Relaxed point defects in Mg2Cu3In3Si4S16 (P-4)

Each is one defect in a periodic cell, named by the atoms that it adds and removes. Nearby atoms may have rearranged, and its site needn't be the most stable one. Unless it was free, the lattice is the bulk crystal's, which may come from another functional.

One interstitial S atom (Cu12In12Mg8S65Si16, charge -2), relaxed in r2SCAN:
113
Lattice="11.3162 0 0 0 11.3162 0 0 0 19.4008" pbc="T T T"
Mg 8.491 2.8 0.047
Mg 0.031 5.639 0.039
Mg 5.63 5.678 0.033
Mg 8.485 8.519 0.056
S 6.854 1.484 1.344
S 1.048 1.806 1.314
S 4.323 4.029 1.3
S 1.335 7.283 1.318
S 4.611 9.523 1.331
S 10.121 9.829 1.36
S 9.861 4.293 1.474
S 7.105 7.027 1.473
Si 5.598 2.786 2.439
Si 11.171 2.981 2.513
Si 5.797 8.333 2.523
Si 0.057 8.524 2.455
S 4.237 1.577 3.577
S 9.883 1.669 3.628
S 6.951 3.981 3.606
S 1.301 4.109 3.637
S 4.346 7.202 3.638
S 10.01 7.325 3.609
S 7.092 9.637 3.638
S 1.422 9.73 3.59
In 11.313 0.031 4.832
In 5.657 11.278 4.831
Cu 2.793 2.836 4.875
Cu 8.432 2.835 4.948
Cu 2.864 8.468 4.89
In 5.659 5.6 4.962
In 11.305 5.708 4.965
Cu 8.538 8.466 4.96
S 7.231 1.341 6.234
S 1.601 1.37 6.218
S 4.056 9.943 6.222
S 9.736 9.971 6.235
S 4.016 4.253 6.262
S 9.684 4.294 6.25
S 7.28 7.008 6.254
S 1.633 7.051 6.269
Si 2.827 5.651 7.345
Si 2.827 11.315 7.296
Si 8.483 11.314 7.316
Si 8.485 5.653 7.364
S 4.198 1.216 8.393
S 9.843 1.221 8.419
S 1.453 4.446 8.447
S 4.202 6.858 8.444
S 1.459 10.096 8.395
S 7.124 10.092 8.422
S 7.117 4.444 8.468
S 9.853 6.865 8.464
Cu 5.65 0.003 9.716
In 2.839 2.818 9.743
In 2.822 8.493 9.741
Cu 0.004 11.314 9.715
In 8.483 2.811 9.782
Cu 11.31 5.643 9.774
Cu 5.663 5.671 9.777
In 8.49 8.501 9.779
S 1.244 1.424 11.036
S 4.411 9.891 11.035
S 6.865 1.431 11.066
S 4.456 4.178 11.064
S 10.12 4.156 11.081
S 1.201 7.135 11.063
S 6.851 7.164 11.083
S 10.105 9.884 11.063
Si 0.029 2.771 12.17
Si 5.659 2.801 12.182
Si 11.314 8.515 12.177
Si 5.629 8.552 12.176
S 1.393 4.031 13.209
S 7.045 4.038 13.227
S 4.262 7.286 13.206
S 9.928 7.282 13.226
S 10.031 1.538 13.271
S 4.287 1.607 13.277
S 1.37 9.71 13.27
S 6.938 9.786 13.28
Cu 8.592 2.85 14.485
In 11.31 5.631 14.517
In 5.666 5.693 14.515
Cu 8.393 8.486 14.488
Cu 2.808 2.826 14.586
Cu 2.85 8.493 14.581
In 5.584 0.089 14.819
In 0.067 11.245 14.789
S 7.423 1.402 15.815
S 4.05 4.357 15.799
S 1.601 6.979 15.8
S 9.588 9.905 15.824
S 1.637 1.408 15.948
S 9.719 4.295 15.868
S 7.263 7.028 15.863
S 4.021 9.897 15.948
Si 2.827 5.669 16.945
Si 8.489 5.661 16.966
Si 8.498 11.312 16.98
Si 2.833 11.312 17.149
S 4.495 1.525 17.362
S 1.179 9.782 17.417
S 9.807 1.224 18.109
S 1.599 4.354 18.066
S 7.197 4.375 18.053
S 9.777 6.943 18.061
S 4.059 6.972 18.076
S 7.175 10.086 18.1
Mg 5.411 0.107 19.227
Mg 2.978 2.573 19.156
Mg 2.693 8.753 19.194
Mg 0.256 11.212 19.251
S 2.846 0.02 19.362

One interstitial Mg atom (Cu12In12Mg9S64Si16, charge +2), loosely relaxed in r2SCAN:
113
Lattice="11.3162 0 0 0 11.3162 0 0 0 19.4008" pbc="T T T"
S 4.353 4.114 1.349
S 6.918 7.156 1.34
S 4.359 9.786 1.337
S 1.272 1.515 1.365
S 6.925 1.508 1.353
S 10.018 4.106 1.366
S 1.27 7.181 1.38
S 10.012 9.757 1.378
Si 5.639 2.812 2.402
Si 11.302 2.81 2.438
Si 5.638 8.472 2.385
Si 11.298 8.469 2.46
S 4.263 1.615 3.542
S 9.928 1.589 3.543
S 7.013 4.012 3.536
S 4.242 7.297 3.515
S 7.035 9.646 3.514
S 1.352 4.029 3.551
S 9.931 7.25 3.576
S 1.348 9.692 3.574
In 5.697 5.735 4.701
In 5.582 11.205 4.704
Cu 2.795 2.78 4.841
Cu 8.502 2.845 4.821
In 11.304 5.635 4.85
Cu 2.813 8.497 4.873
Cu 8.462 8.45 4.868
In 11.293 11.305 4.852
S 7.229 1.319 6.087
S 4.055 4.31 6.091
S 1.597 1.377 6.199
S 9.683 4.247 6.192
S 1.63 6.988 6.179
S 7.227 7.002 6.201
S 4.049 9.941 6.204
S 9.65 9.952 6.176
Si 8.478 5.636 7.241
Mg 5.641 2.81 7.277
Si 2.818 5.659 7.321
Si 2.798 11.302 7.25
Si 8.463 11.283 7.317
S 9.825 1.221 8.359
S 1.458 4.402 8.36
S 9.809 6.821 8.385
S 4.204 6.863 8.375
S 1.469 10.115 8.393
S 7.075 10.082 8.37
S 4.151 1.222 8.476
S 7.129 4.403 8.473
Cu 0.004 5.637 9.671
Cu 5.613 5.674 9.726
In 2.821 8.479 9.733
In 8.464 8.467 9.722
Cu 5.676 11.275 9.728
Cu 11.275 11.3 9.675
In 8.557 2.755 9.863
In 2.728 2.874 9.869
S 1.155 1.414 11.041
S 6.842 1.431 11.034
S 4.445 4.199 11.035
S 10.121 4.217 11.044
S 1.198 7.094 10.989
S 6.86 7.095 11.024
S 4.432 9.849 11.026
S 10.082 9.844 10.995
Si 5.645 8.471 12.129
Si 11.302 8.469 12.099
Si 5.645 2.816 12.155
Si 11.298 2.816 12.161
S 4.262 1.593 13.196
S 9.91 1.596 13.201
S 1.375 4.031 13.2
S 7.029 4.036 13.197
S 4.265 7.25 13.185
S 9.926 7.249 13.166
S 1.361 9.692 13.164
S 7.025 9.691 13.187
Cu 2.818 2.81 14.524
Cu 8.467 2.812 14.527
In 5.647 5.653 14.523
In 11.301 5.654 14.513
Cu 2.805 8.471 14.493
Cu 8.479 8.463 14.497
In 5.644 11.289 14.524
In 11.3 11.286 14.511
S 1.581 1.356 15.809
S 7.248 1.35 15.823
S 4.037 4.277 15.819
S 9.704 4.268 15.811
S 1.591 7.023 15.81
S 7.262 7.015 15.817
S 4.023 9.922 15.809
S 9.696 9.916 15.81
Si 2.808 5.649 16.901
Si 8.482 5.638 16.901
Si 2.806 11.301 16.895
Si 8.482 11.293 16.899
S 4.097 1.276 17.982
S 9.769 1.259 17.998
S 7.193 4.345 17.987
S 1.517 4.365 17.996
S 4.097 6.937 17.992
S 9.771 6.921 17.999
S 1.517 10.02 17.996
S 7.193 10.004 17.99
Mg 5.638 5.631 19.325
Mg 5.648 11.305 19.324
Mg 2.801 2.811 19.357
Mg 8.484 2.807 19.365
Mg 11.305 5.645 19.378
Mg 2.798 8.474 19.366
Mg 8.482 8.463 19.367
Mg 11.297 11.292 19.378

One interstitial Mg atom (Cu12In12Mg9S64Si16, charge +1, atomic moments summing to 0.7 μB), loosely relaxed in r2SCAN:
113
Lattice="11.3162 0 0 0 11.3162 0 0 0 19.4008" pbc="T T T"
S 6.927 1.509 1.337
S 4.356 4.111 1.334
S 6.917 7.157 1.329
S 4.363 9.784 1.325
S 1.267 1.519 1.354
S 10.018 4.103 1.354
S 1.267 7.185 1.369
S 10.016 9.754 1.367
Si 5.641 2.811 2.397
Si 11.299 2.81 2.438
Si 5.638 8.471 2.384
Si 11.298 8.469 2.461
S 4.262 1.603 3.507
S 9.928 1.586 3.532
S 1.349 4.037 3.533
S 7.016 4.019 3.509
S 4.245 7.29 3.501
S 7.03 9.655 3.498
S 9.932 7.241 3.561
S 1.342 9.702 3.562
In 5.694 5.726 4.734
In 5.583 11.215 4.73
Cu 2.795 2.783 4.806
Cu 8.492 2.845 4.806
Cu 8.459 8.448 4.847
In 11.304 5.634 4.873
Cu 2.811 8.497 4.851
In 11.289 11.309 4.882
S 7.248 1.327 6.084
S 4.031 4.291 6.087
S 1.623 1.384 6.181
S 9.66 4.248 6.182
S 1.643 7.001 6.163
S 7.24 7.029 6.196
S 4.039 9.918 6.195
S 9.636 9.929 6.162
Si 8.465 5.642 7.242
Si 2.812 11.304 7.242
Mg 5.643 2.812 7.281
Si 2.804 5.652 7.317
Si 8.48 11.283 7.314
S 9.854 1.213 8.329
S 1.433 4.404 8.34
S 4.201 6.848 8.364
S 9.813 6.812 8.384
S 1.47 10.126 8.382
S 7.081 10.092 8.367
S 4.163 1.212 8.469
S 7.117 4.416 8.465
Cu 0.013 5.639 9.67
Cu 5.612 5.677 9.725
In 2.822 8.479 9.726
In 8.464 8.464 9.717
Cu 5.675 11.271 9.726
Cu 11.273 11.299 9.67
In 8.568 2.744 9.888
In 2.721 2.88 9.884
S 1.196 7.089 10.999
S 6.855 7.092 11.032
S 10.087 9.847 10.997
S 4.433 9.857 11.036
S 1.135 1.392 11.065
S 6.817 1.4 11.072
S 4.463 4.221 11.063
S 10.151 4.249 11.077
Si 5.644 8.473 12.125
Si 11.3 8.469 12.095
Si 5.64 2.811 12.161
Si 11.301 2.819 12.166
S 4.249 1.604 13.22
S 9.905 1.61 13.219
S 1.387 4.017 13.222
S 7.031 4.021 13.217
S 4.266 7.26 13.2
S 9.923 7.262 13.181
S 1.361 9.681 13.177
S 7.025 9.68 13.203
Cu 8.465 2.812 14.548
In 5.645 5.647 14.512
In 11.303 5.65 14.493
Cu 2.806 8.473 14.508
Cu 8.479 8.466 14.513
In 5.641 11.294 14.509
In 11.3 11.292 14.495
Cu 2.816 2.808 14.553
S 7.241 1.346 15.834
S 1.571 1.352 15.827
S 4.046 4.276 15.835
S 9.713 4.271 15.821
S 1.584 7.022 15.814
S 7.257 7.014 15.822
S 4.029 9.925 15.818
S 9.705 9.919 15.816
Si 8.484 5.641 16.898
Si 2.808 5.65 16.897
Si 2.806 11.298 16.897
Si 8.481 11.29 16.898
S 4.094 1.275 17.985
S 9.767 1.257 18
S 7.196 4.35 17.988
S 1.521 4.368 17.998
S 4.092 6.939 17.993
S 9.769 6.923 18.001
S 1.519 10.016 17.998
S 7.194 10.002 17.992
Mg 5.637 5.633 19.323
Mg 5.649 11.305 19.322
Mg 2.801 2.812 19.358
Mg 8.483 2.809 19.362
Mg 11.305 5.646 19.376
Mg 2.8 8.475 19.369
Mg 8.482 8.463 19.369
Mg 11.299 11.291 19.376

One interstitial Si atom (Cu12In12Mg8S64Si17, charge +4), relaxed in r2SCAN:
113
Lattice="11.3162 0 0 0 11.3162 0 0 0 19.4008" pbc="T T T"
Mg 8.477 2.776 0.016
Mg 5.661 5.627 0.011
Mg 8.503 8.475 0.004
Mg 0.031 5.649 0.057
S 1.276 1.493 1.382
S 6.892 1.503 1.384
S 4.334 4.109 1.373
S 10.031 4.095 1.383
S 1.327 7.204 1.419
S 6.938 7.181 1.373
S 4.367 9.776 1.36
S 10.052 9.777 1.394
Si 5.648 8.482 2.441
Si 0.004 2.801 2.451
Si 5.604 2.807 2.453
Si 0.02 8.489 2.48
S 7.015 4.003 3.532
S 7.039 9.688 3.537
S 4.217 1.585 3.566
S 9.892 1.639 3.568
S 1.371 3.991 3.588
S 4.274 7.279 3.567
S 9.956 7.27 3.566
S 1.372 9.717 3.647
In 5.687 0.016 4.766
In 11.3 5.625 4.82
In 5.687 5.658 4.775
Cu 8.465 8.455 4.847
In 11.1 11.232 4.772
Cu 2.801 2.796 4.924
Cu 8.439 2.825 4.885
Cu 2.818 8.441 4.898
S 7.196 1.374 6.212
S 4.133 4.212 6.159
S 9.726 4.242 6.188
S 1.626 6.943 6.22
S 7.263 7.004 6.164
S 9.631 9.896 6.225
S 4.043 9.995 6.161
S 1.539 1.505 6.475
Si 2.94 5.6 7.171
Si 8.493 5.632 7.214
Si 2.839 11.264 7.283
Si 8.394 11.29 7.26
S 1.406 10.001 8.245
S 7.102 4.427 8.302
S 4.282 6.805 8.319
S 9.874 6.883 8.282
S 7.036 10.034 8.35
S 9.785 1.142 8.375
S 1.63 4.428 8.538
S 3.903 1.308 8.58
Si 2.014 2.337 8.618
In 2.95 8.525 9.456
In 8.43 2.816 9.595
Cu 11.204 5.608 9.598
In 8.464 8.431 9.621
Cu 11.295 11.179 9.578
Cu 5.705 5.608 9.673
Cu 5.889 11.128 9.932
S 1.209 1.604 10.528
S 4.456 4.006 10.743
S 1.255 7.096 10.82
S 10.01 4.256 10.949
S 10.147 9.755 10.948
S 6.881 1.487 11.016
S 6.889 7.041 10.994
S 4.397 9.81 11.027
Si 11.287 2.864 11.856
In 2.95 5.519 11.965
Si 5.68 8.429 12.031
Si 5.641 2.82 12.126
Si 0.016 8.455 12.13
S 4.266 1.56 13.137
S 10.08 1.612 13.054
S 9.965 7.201 13.142
S 1.426 9.679 13.116
S 1.339 3.981 13.208
S 7.045 4.031 13.169
S 6.979 9.602 13.202
S 4.331 7.2 13.312
Cu 8.555 2.773 14.414
Cu 2.861 2.726 14.497
Cu 8.524 8.447 14.482
Cu 2.809 8.512 14.525
In 0.037 11.279 14.497
In 5.66 11.307 14.519
In 5.795 5.504 14.722
In 11.238 5.698 14.67
S 7.336 1.337 15.731
S 1.601 1.345 15.807
S 3.997 4.236 15.8
S 9.701 4.214 15.829
S 1.643 7.008 15.805
S 7.339 7.015 15.848
S 4.06 9.927 15.806
S 9.733 9.92 15.763
Si 2.832 11.291 16.917
Si 8.514 11.288 16.893
Si 2.829 5.626 16.952
Si 8.522 5.615 16.973
S 4.128 1.266 17.976
S 9.783 1.264 17.988
S 7.196 4.335 18.007
S 1.519 4.355 18.01
S 4.144 6.913 17.984
S 9.819 6.907 18.028
S 1.536 10 17.978
S 7.221 10.001 17.967
Mg 2.819 2.786 19.388
Mg 2.844 8.472 19.376
Mg 0.004 11.291 19.37
Mg 5.665 11.279 19.355

One interstitial Si atom (Cu12In12Mg8S64Si17, charge +3, atomic moments summing to 0.7 μB), loosely relaxed in r2SCAN:
113
Lattice="11.3162 0 0 0 11.3162 0 0 0 19.4008" pbc="T T T"
Mg 0.009 5.632 0.031
Mg 5.654 5.635 0.015
Mg 2.827 8.469 0.004
Mg 8.497 8.476 0.018
S 6.943 1.504 1.336
S 1.273 1.493 1.365
S 4.362 4.089 1.358
S 10.019 4.083 1.355
S 1.307 7.161 1.39
S 6.947 7.167 1.374
S 10.058 9.748 1.395
S 4.376 9.75 1.373
Si 5.658 2.792 2.424
Si 11.301 2.788 2.442
Si 0.015 8.441 2.48
Si 5.656 8.455 2.46
S 4.282 1.553 3.499
S 9.9 1.589 3.532
S 1.364 4.01 3.528
S 7.03 4.003 3.528
S 7.047 9.67 3.539
S 4.285 7.234 3.566
S 9.947 7.232 3.572
S 1.371 9.635 3.629
Cu 2.849 2.796 4.785
In 5.668 5.61 4.82
In 11.306 5.599 4.838
In 5.689 11.302 4.793
In 11.218 11.254 4.792
Cu 8.462 2.797 4.858
Cu 2.831 8.396 4.913
Cu 8.476 8.448 4.856
S 1.609 1.334 6.069
S 7.207 1.38 6.204
S 4.111 4.145 6.168
S 9.715 4.228 6.189
S 1.641 6.875 6.246
S 7.261 6.99 6.17
S 4.096 9.912 6.185
S 9.644 9.925 6.207
Si 2.905 5.493 7.239
Si 8.494 5.624 7.227
Si 2.803 11.251 7.151
Si 8.421 11.308 7.258
S 1.378 10.027 8.202
S 7.115 4.419 8.333
S 4.264 6.758 8.326
S 9.866 6.865 8.313
S 9.814 1.204 8.359
S 7.039 10.13 8.395
S 3.822 1.268 8.512
S 1.652 4.343 8.64
Si 1.79 2.117 8.836
In 2.927 8.525 9.386
Cu 0.207 0.168 9.541
In 8.439 2.808 9.642
Cu 11.223 5.546 9.573
In 8.482 8.496 9.599
Cu 5.568 0.036 9.712
Cu 5.722 5.619 9.69
S 4.462 4.027 10.766
S 1.241 7.113 10.802
S 10.246 9.813 10.854
S 6.812 1.481 10.987
S 1.403 1.568 10.994
S 10.075 4.191 10.984
S 6.901 7.09 10.977
S 4.365 9.813 10.966
In 2.907 5.523 11.935
Si 11.308 2.828 12.01
Si 5.66 8.467 11.99
Si 5.645 2.841 12.136
Si 0.028 8.5 12.094
S 9.956 7.25 13.1
S 1.423 9.694 13.138
S 4.269 1.606 13.184
S 10.027 1.626 13.174
S 7.059 4.043 13.178
S 6.956 9.64 13.175
S 1.326 4.054 13.309
S 4.319 7.218 13.274
Cu 8.505 8.471 14.441
In 5.652 0.005 14.523
Cu 2.859 2.773 14.545
Cu 8.509 2.797 14.484
Cu 2.818 8.51 14.517
In 0.028 11.278 14.526
In 5.781 5.543 14.681
In 11.213 5.78 14.674
S 1.609 1.344 15.823
S 7.301 1.342 15.784
S 4.023 4.27 15.826
S 9.689 4.267 15.829
S 1.64 7.045 15.832
S 7.321 7.047 15.826
S 4.063 9.928 15.81
S 9.706 9.916 15.765
Si 2.836 11.288 16.927
Si 8.502 11.283 16.906
Si 2.829 5.65 16.96
Si 8.498 5.652 16.963
S 4.129 1.257 17.994
S 9.798 1.254 17.974
S 1.525 4.357 17.998
S 7.182 4.362 17.992
S 4.138 6.933 18.002
S 9.804 6.927 18.022
S 1.538 10 17.989
S 7.214 9.996 17.983
Mg 2.818 2.789 19.391
Mg 8.488 2.789 19.366
Mg 5.663 11.271 19.378
Mg 11.314 11.278 19.385

One interstitial In atom (Cu12In13Mg8S64Si16, charge +3), relaxed in r2SCAN:
113
Lattice="11.3162 0 0 0 11.3162 0 0 0 19.4008" pbc="T T T"
S 1.297 1.513 1.333
S 6.956 1.523 1.349
S 4.379 4.116 1.343
S 10.041 4.132 1.333
S 1.285 7.164 1.325
S 10.04 9.805 1.328
S 6.952 7.189 1.369
S 4.377 9.774 1.369
Si 0.012 2.824 2.365
Si 5.666 2.821 2.401
Si 0.004 8.483 2.355
Si 5.664 8.482 2.436
S 4.296 1.598 3.519
S 9.939 1.641 3.511
S 1.401 4.011 3.505
S 7.03 4.048 3.519
S 9.922 7.312 3.495
S 1.405 9.652 3.497
S 4.29 7.269 3.562
S 7.034 9.695 3.565
In 0.117 5.769 4.614
In 11.213 11.191 4.622
In 5.665 0.002 4.813
Cu 8.445 2.795 4.79
Cu 2.892 2.856 4.793
In 5.658 5.644 4.811
Cu 2.826 8.458 4.858
Cu 8.508 8.509 4.857
S 1.607 1.313 6.023
S 9.717 4.339 6.021
S 7.332 6.973 6.143
S 3.991 9.995 6.148
S 7.274 1.396 6.176
S 4.052 4.254 6.181
S 1.58 7.018 6.196
S 9.744 9.948 6.201
Si 2.851 5.656 7.206
Si 8.47 11.312 7.207
In -0.001 2.824 7.28
Si 8.486 5.677 7.344
Si 2.835 11.293 7.346
S 7.124 4.398 8.346
S 4.196 1.253 8.35
S 4.15 6.813 8.401
S 9.885 6.881 8.366
S 1.432 10.09 8.367
S 7.167 10.154 8.396
S 9.805 1.224 8.532
S 1.512 4.428 8.529
Cu 5.632 0.005 9.676
Cu 5.686 5.642 9.67
Cu 11.285 5.712 9.735
In 2.821 8.483 9.742
In 8.493 8.485 9.744
Cu 0.032 11.254 9.743
In 2.949 2.712 9.943
In 8.365 2.944 9.948
S 1.183 1.427 11.043
S 10.138 4.223 11.042
S 1.219 7.109 11.029
S 6.867 7.105 10.984
S 4.448 9.86 10.987
S 10.094 9.857 11.034
S 6.825 1.418 11.053
S 4.493 4.23 11.054
Si -0.001 8.481 12.141
Si 5.658 8.482 12.106
Si 0.001 2.824 12.176
Si 5.658 2.823 12.188
S 4.263 1.602 13.205
S 9.931 1.599 13.196
S 1.39 4.049 13.196
S 7.058 4.044 13.2
S 4.279 7.255 13.154
S 9.934 7.256 13.182
S 1.385 9.703 13.181
S 7.041 9.704 13.156
Cu 2.821 2.825 14.531
Cu 8.496 2.823 14.53
In 0.003 5.667 14.532
In 5.661 5.674 14.514
Cu 2.838 8.47 14.488
Cu 8.479 8.483 14.489
In 0.004 11.297 14.531
In 5.663 11.289 14.518
S 1.609 1.357 15.819
S 7.257 1.366 15.804
S 4.068 4.28 15.8
S 9.715 4.286 15.818
S 1.625 7.029 15.807
S 7.267 7.038 15.804
S 4.053 9.921 15.798
S 9.696 9.934 15.803
Si 2.846 5.651 16.889
Si 8.486 5.663 16.893
Si 2.841 11.295 16.892
Si 8.481 11.311 16.891
S 4.137 1.266 17.974
S 9.777 1.289 17.965
S 1.552 4.355 17.965
S 7.196 4.376 17.982
S 4.138 6.936 17.98
S 9.776 6.957 17.976
S 1.55 10.005 17.977
S 7.19 10.025 17.98
Mg 0.011 0.001 19.296
Mg 2.85 2.817 19.329
Mg 8.484 2.826 19.338
Mg 0.003 5.647 19.293
Mg 2.854 8.475 19.348
Mg 8.476 8.488 19.349
Mg 5.67 5.66 19.355
Mg 5.661 11.303 19.355

One interstitial In atom (Cu12In13Mg8S64Si16, charge +1), relaxed in r2SCAN:
113
Lattice="11.3162 0 0 0 11.3162 0 0 0 19.4008" pbc="T T T"
Mg 2.831 2.834 0.004
S 1.285 1.54 1.394
S 6.939 1.526 1.364
S 4.386 4.134 1.368
S 10.03 4.12 1.393
S 1.286 7.189 1.366
S 6.952 7.196 1.377
S 4.375 9.782 1.378
S 10.033 9.785 1.364
Si 5.664 2.83 2.443
Si 0.001 8.487 2.439
Si -0.001 2.83 2.475
Si 5.664 8.489 2.457
S 4.282 1.642 3.555
S 9.943 1.605 3.579
S 7.044 4.017 3.56
S 1.37 4.06 3.574
S 4.295 7.269 3.556
S 9.952 7.285 3.559
S 1.365 9.694 3.554
S 7.031 9.711 3.557
In 5.637 0.009 4.827
In 0.071 5.74 4.843
In 5.688 5.655 4.825
In 11.245 11.237 4.839
Cu 8.447 2.745 4.878
Cu 2.875 2.921 4.862
Cu 2.842 8.495 4.851
Cu 8.484 8.492 4.859
S 1.694 1.282 6.035
S 9.636 4.376 6.055
S 7.231 1.331 6.237
S 4.089 4.332 6.225
S 7.26 7.037 6.175
S 1.658 7.077 6.233
S 4.067 9.939 6.176
S 9.664 9.908 6.245
Si 8.465 5.693 7.288
Si 3.005 5.811 7.305
Si 8.304 11.163 7.318
Si 2.856 11.285 7.28
In 11.31 2.791 7.874
S 4.385 7.069 8.331
S 6.918 9.893 8.326
S 4.201 1.212 8.377
S 7.113 4.45 8.377
S 9.847 6.891 8.378
S 1.47 10.088 8.37
S 1.794 4.791 8.714
S 9.481 0.837 8.775
Cu 5.683 5.727 9.696
In 2.855 8.481 9.739
In 8.457 8.498 9.742
Cu 5.63 11.244 9.694
In 2.952 2.822 9.812
In 8.354 2.85 9.824
Cu 11.237 5.736 9.76
Cu 0.09 11.242 9.762
S 1.227 1.467 11.015
S 10.097 4.191 11.01
S 6.789 1.417 11.064
S 4.511 4.248 11.067
S 1.229 7.131 11.066
S 6.894 7.106 11.087
S 10.099 9.835 11.065
S 4.419 9.869 11.088
Si 0.001 2.828 12.131
Si 5.65 2.83 12.179
Si 0.002 8.481 12.165
Si 5.657 8.488 12.153
S 4.252 1.632 13.242
S 9.942 1.604 13.191
S 7.056 4.024 13.238
S 1.372 4.054 13.193
S 4.283 7.266 13.227
S 9.948 7.252 13.23
S 1.372 9.715 13.229
S 7.034 9.708 13.224
In 5.648 0.003 14.53
In 11.315 0.006 14.543
Cu 2.798 2.85 14.55
Cu 8.516 2.811 14.546
In 5.667 5.655 14.534
Cu 2.829 8.489 14.538
Cu 8.49 8.484 14.533
In 0.006 5.651 14.55
S 7.267 1.368 15.836
S 4.049 4.289 15.84
S 1.612 7.031 15.845
S 7.278 7.02 15.838
S 9.706 9.945 15.838
S 4.041 9.955 15.84
S 1.587 1.389 15.858
S 9.729 4.268 15.857
Si 2.82 0.011 16.927
Si 8.496 5.648 16.925
Si 2.835 5.662 16.933
Si 8.483 11.312 16.927
S 4.112 1.291 18.022
S 9.771 1.281 18.024
S 1.546 4.377 18.028
S 7.203 4.369 18.021
S 9.781 6.937 18.02
S 4.128 6.952 18.016
S 1.54 10.036 18.025
S 7.191 10.024 18.011
Mg 0.005 0.01 19.391
Mg 8.489 2.827 19.399
Mg 11.312 5.65 19.392
Mg 5.669 5.668 19.381
Mg 2.834 8.488 19.392
Mg 8.488 8.488 19.384
Mg 5.652 11.311 19.377

One interstitial In atom (Cu12In13Mg8S64Si16, charge +2, atomic moments summing to 0.7 μB), loosely relaxed in r2SCAN:
113
Lattice="11.3162 0 0 0 11.3162 0 0 0 19.4008" pbc="T T T"
S 1.283 1.532 1.391
S 6.941 1.528 1.376
S 4.378 4.131 1.377
S 10.033 4.126 1.39
S 1.284 7.177 1.37
S 6.947 7.193 1.393
S 4.371 9.781 1.394
S 10.034 9.795 1.372
Si 5.659 2.829 2.442
Si 0.001 8.485 2.422
Si 0 2.829 2.453
Si 5.659 8.487 2.466
S 4.285 1.623 3.558
S 9.939 1.622 3.579
S 1.377 4.036 3.579
S 7.032 4.035 3.558
S 4.289 7.27 3.579
S 9.935 7.302 3.556
S 1.382 9.67 3.556
S 7.03 9.703 3.579
In 5.646 0.004 4.836
In 5.672 5.653 4.838
In 0.082 5.756 4.765
In 11.233 11.216 4.762
Cu 8.444 2.784 4.864
Cu 2.873 2.875 4.862
Cu 2.832 8.47 4.886
Cu 8.486 8.502 4.886
S 1.652 1.293 6.065
S 9.667 4.362 6.069
S 7.247 1.365 6.223
S 4.071 4.293 6.223
S 1.62 7.042 6.246
S 7.278 7.019 6.191
S 9.696 9.931 6.246
S 4.041 9.954 6.189
Si 2.94 5.734 7.287
Si 8.467 5.69 7.331
Si 8.377 11.239 7.287
Si 2.851 11.282 7.328
In 0.002 2.827 7.549
S 4.196 1.231 8.383
S 7.119 4.426 8.385
S 9.862 6.888 8.386
S 4.283 6.96 8.38
S 7.035 10.014 8.38
S 1.454 10.087 8.386
S 9.645 1.047 8.642
S 1.67 4.613 8.642
Cu 5.685 5.69 9.705
Cu 5.63 11.285 9.703
Cu 11.272 5.751 9.763
In 2.844 8.49 9.765
In 8.474 8.485 9.766
Cu 0.048 11.228 9.762
In 2.963 2.772 9.902
In 8.354 2.886 9.902
S 1.195 1.456 11.011
S 10.124 4.201 11.009
S 6.803 1.416 11.082
S 4.512 4.243 11.082
S 1.228 7.128 11.07
S 6.88 7.104 11.064
S 10.09 9.848 11.069
S 4.436 9.872 11.065
Si 0 2.829 12.153
Si 5.658 2.83 12.209
Si 0 8.488 12.172
Si 5.658 8.488 12.153
S 4.257 1.62 13.242
S 9.94 1.605 13.2
S 7.06 4.04 13.241
S 1.377 4.053 13.199
S 4.283 7.266 13.218
S 9.943 7.256 13.225
S 1.373 9.718 13.225
S 7.033 9.71 13.217
In 5.662 5.664 14.55
Cu 2.828 8.489 14.534
Cu 8.489 8.488 14.533
In 11.313 0.002 14.558
Cu 2.804 2.842 14.553
Cu 8.513 2.818 14.551
In 0.004 5.658 14.557
In 5.655 11.312 14.55
S 7.263 1.376 15.839
S 4.054 4.284 15.839
S 1.612 7.033 15.843
S 7.274 7.031 15.839
S 4.043 9.946 15.84
S 9.705 9.942 15.842
S 1.592 1.384 15.858
S 9.725 4.276 15.856
Si 2.824 0.004 16.927
Si 2.838 5.661 16.926
Si 8.493 5.656 16.926
Si 8.48 11.315 16.924
S 4.116 1.284 18.021
S 9.768 1.284 18.019
S 1.549 4.374 18.019
S 7.201 4.375 18.02
S 4.127 6.948 18.017
S 9.776 6.946 18.021
S 1.541 10.029 18.022
S 7.191 10.029 18.017
Mg 0.003 0.007 19.37
Mg 2.833 2.83 19.393
Mg 8.484 2.829 19.392
Mg 11.313 5.65 19.369
Mg 5.666 5.666 19.384
Mg 2.837 8.486 19.391
Mg 8.48 8.489 19.39
Mg 5.651 11.309 19.384
